Relaxed structures: Fm-3m Ir(111) on P6/mmm ZrB2(0001)

4 cells of Ir(111) on 3 of ZrB2(0001), with [1-10] along [1-100]; the film is strained by +1.1% and +1.1% in the plane and −0.4% along its normal. The learned potential PET-MAD placed the film on the substrate, for up to three pairs of terminations. DFT then relaxed up to 6 Å on each side of the interface, with the rest of the substrate held and the rest of the film rigid, and the same atoms of each slab alone.

The interface (B24Ir24Zr12), relaxed in r2SCAN+rVV10:
60
Lattice="0 5.4812 0 -4.7469 -2.7406 0 0 0 40.32" pbc="T T F"
B -4.745 -0.916 7.382
B -1.583 0.911 7.383
B -3.162 1.825 7.382
B -3.165 3.652 7.383
B -0.001 3.652 7.383
B -1.58 4.566 7.382
Zr -3.165 -0.002 9.017
Zr -1.583 2.739 9.017
Zr -0.001 5.479 9.017
B -1.582 0.913 10.805
B -3.165 1.826 10.805
B 0 1.826 10.805
B -3.165 3.653 10.805
B 0 3.653 10.805
B -1.582 4.566 10.805
Zr -3.165 0 12.569
Zr 0 0 12.569
Zr -1.582 2.741 12.569
B -3.165 -1.827 14.343
B -1.582 -0.913 14.343
B -1.582 0.913 14.343
B -3.165 1.827 14.343
B 0 1.827 14.343
B 0 3.654 14.343
Zr -3.164 -0.001 16.107
Zr -4.746 2.738 16.109
Zr -1.583 2.741 16.108
B -4.744 -0.914 17.877
B -4.746 0.913 17.894
B -1.583 0.91 17.876
B -3.164 1.827 17.895
B -3.161 3.651 17.896
B -1.582 4.564 17.896
Zr -3.166 0 19.638
Zr -0.02 0.035 19.619
Zr -1.556 2.696 19.627
Ir -4.385 -0.733 21.971
Ir -1.928 0.693 21.972
Ir -2.023 3.501 22.05
Ir -4.324 1.978 22.053
Ir -3.527 0.639 24.243
Ir -1.191 2.081 24.233
Ir -3.576 3.404 24.232
Ir -1.163 4.804 24.235
Ir -2.754 -0.696 26.429
Ir -0.386 0.685 26.427
Ir -2.757 2.05 26.421
Ir -0.378 3.424 26.422
Ir -4.334 -0.681 28.633
Ir -1.961 0.69 28.633
Ir -4.334 2.06 28.633
Ir -1.961 3.43 28.633
Ir -3.541 0.688 30.823
Ir -1.168 2.058 30.823
Ir -3.541 3.428 30.823
Ir -1.168 4.798 30.823
Ir -2.749 -0.684 32.968
Ir -0.375 0.686 32.968
Ir -2.749 2.057 32.968
Ir -0.375 3.427 32.968

The strained slab of Fm-3m Ir(111) alone (Ir24), relaxed in r2SCAN+rVV10:
24
Lattice="0 5.4812 0 -4.7469 -2.7406 0 0 0 24" pbc="T T F"
Ir -4.346 -0.726 6.559
Ir -1.972 0.644 6.559
Ir -4.346 2.015 6.559
Ir -1.972 3.385 6.559
Ir -3.544 0.665 8.71
Ir -1.17 2.035 8.71
Ir -3.544 3.406 8.71
Ir -1.17 4.776 8.71
Ir -2.751 -0.701 10.9
Ir -0.377 0.669 10.9
Ir -2.751 2.039 10.9
Ir -0.377 3.41 10.9
Ir -4.337 -0.705 13.114
Ir -1.964 0.665 13.114
Ir -4.337 2.035 13.114
Ir -1.964 3.405 13.114
Ir -3.544 0.663 15.305
Ir -1.171 2.033 15.305
Ir -3.544 3.404 15.305
Ir -1.171 4.774 15.305
Ir -2.751 -0.708 17.45
Ir -0.378 0.662 17.45
Ir -2.751 2.032 17.45
Ir -0.378 3.402 17.45

The interface (B24Ir24Zr12), relaxed in r2SCAN+rVV10:
60
Lattice="0 5.4812 0 -4.7469 -2.7406 0 0 0 38.4" pbc="T T F"
Zr -3.167 0.001 6.571
Zr -0.003 0.001 6.571
Zr -1.585 2.741 6.571
B -1.584 0.912 8.276
B -3.167 1.824 8.276
B -0.002 1.824 8.276
B -3.166 3.652 8.276
B -0.002 3.652 8.276
B -1.584 4.565 8.276
Zr -3.166 -0.001 10.085
Zr -0.002 -0.001 10.085
Zr -1.584 2.74 10.085
B -3.165 -1.827 11.841
B -1.582 -0.913 11.841
B -1.582 0.913 11.841
B -3.165 1.827 11.841
B 0 1.827 11.841
B 0 3.654 11.841
Zr -3.165 0 13.614
Zr 0 0 13.614
Zr -1.582 2.741 13.614
B -1.581 -0.912 15.381
B -1.581 0.912 15.38
B -3.167 1.828 15.38
B -0.001 1.824 15.381
B -3.167 3.652 15.381
B 0 3.656 15.381
Zr -3.165 0 17.142
Zr -1.583 2.739 17.141
Zr -0.001 5.48 17.146
B -1.597 -0.922 18.9
B -1.597 0.918 18.9
B -3.154 1.816 18.899
B -0.001 1.839 18.899
B -0.001 3.637 18.9
B -3.154 3.659 18.898
Ir -0.001 -0.001 20.228
Ir -0.011 2.737 20.949
Ir -2.373 4.101 20.949
Ir -2.37 1.378 20.955
Ir -3.957 -1.37 23.113
Ir -1.565 0.005 23.108
Ir -3.962 1.389 23.108
Ir -1.578 2.75 23.117
Ir -3.158 0.013 25.28
Ir -0.791 1.376 25.303
Ir -3.162 2.744 25.303
Ir -0.787 4.12 25.303
Ir -4.739 -2.725 27.503
Ir -2.366 -1.354 27.503
Ir -4.739 0.016 27.503
Ir -2.366 1.386 27.503
Ir -3.946 -1.356 29.694
Ir -1.573 0.014 29.694
Ir -3.946 1.384 29.694
Ir -1.573 2.755 29.694
Ir -3.154 0.013 31.839
Ir -0.78 1.383 31.839
Ir -3.154 2.753 31.839
Ir -0.78 4.124 31.839
